Relaxed structures from a DFT study of CHC adsorbed on Si-terminated C49-TiSi2(021) (axes a < c < b)

They can include metastable forms and reference structures, such as a clean host or a free molecule. Learned potentials proposed many of the starting structures, and made any amorphous part.

A slab (C2HSi60Ti30), relaxed in rev-vdW-DF2 with the first 50 atoms held:
93
Lattice="11.7086 0 0 -1.6479 11.592 0 0 0 22.5" pbc="T T F"
Si 1.822 2.099 6
Si 10.859 4.418 6
Si 8.188 6.736 6
Si 5.517 9.055 6
Si 2.845 11.373 6
Si 8.806 2.053 6.371
Si 6.135 4.371 6.371
Si 3.464 6.689 6.371
Si 0.793 9.008 6.371
Si 9.83 11.326 6.371
Ti 7.108 0.096 7.026
Ti 4.437 2.414 7.026
Ti 1.766 4.732 7.026
Ti -0.906 7.051 7.026
Ti 8.132 9.369 7.026
Ti 11.299 2.226 7.299
Ti 8.627 4.544 7.299
Ti 5.956 6.863 7.299
Ti 3.285 9.181 7.299
Ti 0.614 11.499 7.299
Si 9.6 0.269 7.954
Si 6.929 2.587 7.954
Si 4.258 4.906 7.954
Si 1.586 7.224 7.954
Si -1.085 9.543 7.954
Si 4.876 0.222 8.325
Si 2.205 2.541 8.325
Si -0.466 4.859 8.325
Si 8.571 7.177 8.325
Si 5.9 9.496 8.325
Si 0.732 0.844 9.162
Si 9.77 3.162 9.162
Si 7.098 5.481 9.162
Si 4.427 7.799 9.162
Si 1.756 10.117 9.162
Si 7.717 0.797 9.533
Si 5.045 3.115 9.533
Si 2.374 5.434 9.533
Si -0.297 7.752 9.533
Si 8.74 10.07 9.533
Ti 3.347 1.158 10.188
Ti 0.676 3.477 10.188
Ti 9.713 5.795 10.188
Ti 7.042 8.114 10.188
Ti 4.371 10.432 10.188
Ti 10.209 0.97 10.46
Ti 7.538 3.289 10.46
Ti 4.866 5.607 10.46
Ti 2.195 7.926 10.46
Ti -0.476 10.244 10.46
Si 5.844 1.336 11.137
Si 3.189 3.648 11.118
Si 0.488 5.979 11.087
Si 9.54 8.287 11.144
Si 6.867 10.611 11.136
Si 1.15 1.317 11.513
Si 10.159 3.62 11.499
Si 7.504 5.943 11.529
Si 4.851 8.282 11.542
Si 2.185 10.606 11.515
Si 8.704 1.947 12.335
Si 3.408 6.604 12.349
Si 0.709 8.927 12.317
Si 9.737 11.213 12.319
Si 6.009 4.273 12.359
Si 1.258 4.12 12.661
Si 3.928 1.835 12.802
Si 10.325 6.473 12.839
Si 7.62 8.78 12.815
Si 4.952 11.106 12.812
Ti 11.262 2.164 13.332
Ti 0.573 11.443 13.329
Ti 8.603 4.509 13.394
Ti 5.908 6.796 13.391
Ti 3.235 9.145 13.382
Ti 1.166 6.68 13.479
Ti 6.451 2.062 13.621
Ti 3.655 4.396 13.627
Ti 10.163 9.002 13.615
Ti 7.49 11.33 13.607
Si 2.096 2.403 14.307
Si 4.79 0.14 14.354
Si -0.439 4.677 14.35
Si 8.497 7.086 14.359
Si 5.84 9.438 14.38
Si 0.892 9.072 14.637
Si 9.919 11.412 14.635
Si 8.881 2.145 14.655
Si 6.151 4.477 14.678
Si 3.553 6.833 14.819
C 2.25 5.485 14.998
C 0.913 5.5 15.423
H 0.595 6.046 16.321

A slab (C2HSi60Ti30), relaxed in rev-vdW-DF2 with the first 50 atoms held:
93
Lattice="11.7086 0 0 -1.6479 11.592 0 0 0 22.5" pbc="T T F"
Si 1.822 2.099 6
Si 10.859 4.418 6
Si 8.188 6.736 6
Si 5.517 9.055 6
Si 2.845 11.373 6
Si 8.806 2.053 6.371
Si 6.135 4.371 6.371
Si 3.464 6.689 6.371
Si 0.793 9.008 6.371
Si 9.83 11.326 6.371
Ti 7.108 0.096 7.026
Ti 4.437 2.414 7.026
Ti 1.766 4.732 7.026
Ti -0.906 7.051 7.026
Ti 8.132 9.369 7.026
Ti 11.299 2.226 7.299
Ti 8.627 4.544 7.299
Ti 5.956 6.863 7.299
Ti 3.285 9.181 7.299
Ti 0.614 11.499 7.299
Si 9.6 0.269 7.954
Si 6.929 2.587 7.954
Si 4.258 4.906 7.954
Si 1.586 7.224 7.954
Si -1.085 9.543 7.954
Si 4.876 0.222 8.325
Si 2.205 2.541 8.325
Si -0.466 4.859 8.325
Si 8.571 7.177 8.325
Si 5.9 9.496 8.325
Si 0.732 0.844 9.162
Si 9.77 3.162 9.162
Si 7.098 5.481 9.162
Si 4.427 7.799 9.162
Si 1.756 10.117 9.162
Si 7.717 0.797 9.533
Si 5.045 3.115 9.533
Si 2.374 5.434 9.533
Si -0.297 7.752 9.533
Si 8.74 10.07 9.533
Ti 3.347 1.158 10.188
Ti 0.676 3.477 10.188
Ti 9.713 5.795 10.188
Ti 7.042 8.114 10.188
Ti 4.371 10.432 10.188
Ti 10.209 0.97 10.46
Ti 7.538 3.289 10.46
Ti 4.866 5.607 10.46
Ti 2.195 7.926 10.46
Ti -0.476 10.244 10.46
Si 5.842 1.337 11.129
Si 3.178 3.661 11.131
Si 0.501 5.97 11.122
Si 9.528 8.293 11.135
Si 6.867 10.605 11.14
Si 1.145 1.322 11.51
Si 10.199 3.632 11.501
Si 7.512 5.962 11.514
Si 4.843 8.268 11.526
Si 2.17 10.604 11.509
Si 8.724 1.943 12.317
Si 3.356 6.589 12.336
Si 0.697 8.912 12.318
Si 9.738 11.222 12.326
Si 6.073 4.285 12.387
Si 3.931 1.834 12.798
Si 1.247 4.143 12.804
Si 10.299 6.47 12.774
Si 7.612 8.775 12.83
Si 4.953 11.093 12.812
Ti 11.256 2.175 13.34
Ti 8.636 4.499 13.288
Ti 3.237 9.165 13.336
Ti 0.57 11.454 13.33
Ti 5.925 6.797 13.402
Ti 6.471 2.038 13.583
Ti 3.793 4.381 13.607
Ti 1.105 6.696 13.571
Ti 10.159 9.001 13.61
Ti 7.482 11.333 13.613
Si 4.797 0.141 14.346
Si 8.516 7.042 14.331
Si 2.135 2.458 14.358
Si -0.536 4.802 14.35
Si 5.798 9.413 14.368
Si 8.898 2.166 14.636
Si 0.855 9.134 14.633
Si 9.917 11.421 14.64
Si 3.354 6.891 14.743
Si 6.256 4.178 14.852
C 4.764 5.765 15.073
C 6.007 5.799 15.677
H 6.415 6.422 16.475

A slab (C2HSi60Ti30), relaxed in rev-vdW-DF2 with the first 50 atoms held:
93
Lattice="11.7086 0 0 -1.6479 11.592 0 0 0 22.5" pbc="T T F"
Si 1.822 2.099 6
Si 10.859 4.418 6
Si 8.188 6.736 6
Si 5.517 9.055 6
Si 2.845 11.373 6
Si 8.806 2.053 6.371
Si 6.135 4.371 6.371
Si 3.464 6.689 6.371
Si 0.793 9.008 6.371
Si 9.83 11.326 6.371
Ti 7.108 0.096 7.026
Ti 4.437 2.414 7.026
Ti 1.766 4.732 7.026
Ti -0.906 7.051 7.026
Ti 8.132 9.369 7.026
Ti 11.299 2.226 7.299
Ti 8.627 4.544 7.299
Ti 5.956 6.863 7.299
Ti 3.285 9.181 7.299
Ti 0.614 11.499 7.299
Si 9.6 0.269 7.954
Si 6.929 2.587 7.954
Si 4.258 4.906 7.954
Si 1.586 7.224 7.954
Si -1.085 9.543 7.954
Si 4.876 0.222 8.325
Si 2.205 2.541 8.325
Si -0.466 4.859 8.325
Si 8.571 7.177 8.325
Si 5.9 9.496 8.325
Si 0.732 0.844 9.162
Si 9.77 3.162 9.162
Si 7.098 5.481 9.162
Si 4.427 7.799 9.162
Si 1.756 10.117 9.162
Si 7.717 0.797 9.533
Si 5.045 3.115 9.533
Si 2.374 5.434 9.533
Si -0.297 7.752 9.533
Si 8.74 10.07 9.533
Ti 3.347 1.158 10.188
Ti 0.676 3.477 10.188
Ti 9.713 5.795 10.188
Ti 7.042 8.114 10.188
Ti 4.371 10.432 10.188
Ti 10.209 0.97 10.46
Ti 7.538 3.289 10.46
Ti 4.866 5.607 10.46
Ti 2.195 7.926 10.46
Ti -0.476 10.244 10.46
Si 9.538 8.297 11.14
Si 6.866 10.615 11.141
Si 5.847 1.346 11.159
Si 3.161 3.649 11.161
Si 0.491 5.963 11.156
Si 1.176 1.288 11.478
Si 10.168 3.658 11.5
Si 7.484 5.974 11.496
Si 4.838 8.28 11.514
Si 2.175 10.582 11.509
Si 6.014 4.262 12.319
Si 3.362 6.58 12.326
Si 0.704 8.879 12.325
Si 9.744 11.197 12.314
Si 8.749 1.983 12.402
Si 3.957 1.823 12.805
Si 1.25 4.138 12.789
Si 10.256 6.485 12.772
Si 7.626 8.787 12.825
Si 4.96 11.121 12.831
Ti 11.291 2.127 13.215
Ti 8.519 4.559 13.276
Ti 5.901 6.828 13.341
Ti 3.252 9.135 13.344
Ti 0.603 11.432 13.326
Ti 6.516 2.077 13.645
Ti 3.765 4.369 13.636
Ti 1.105 6.652 13.633
Ti 10.17 9.012 13.618
Ti 7.503 11.344 13.594
Si 4.799 0.158 14.371
Si 2.007 2.413 14.401
Si -0.646 4.722 14.379
Si 8.49 7.082 14.357
Si 5.839 9.425 14.366
Si 6.206 4.483 14.632
Si 3.532 6.785 14.638
Si 0.889 9.082 14.636
Si 9.883 11.507 14.639
Si 9.115 2.184 14.806
C 10.842 3.013 15.15
C 0.303 2.185 15.343
H 0.42 1.578 16.258
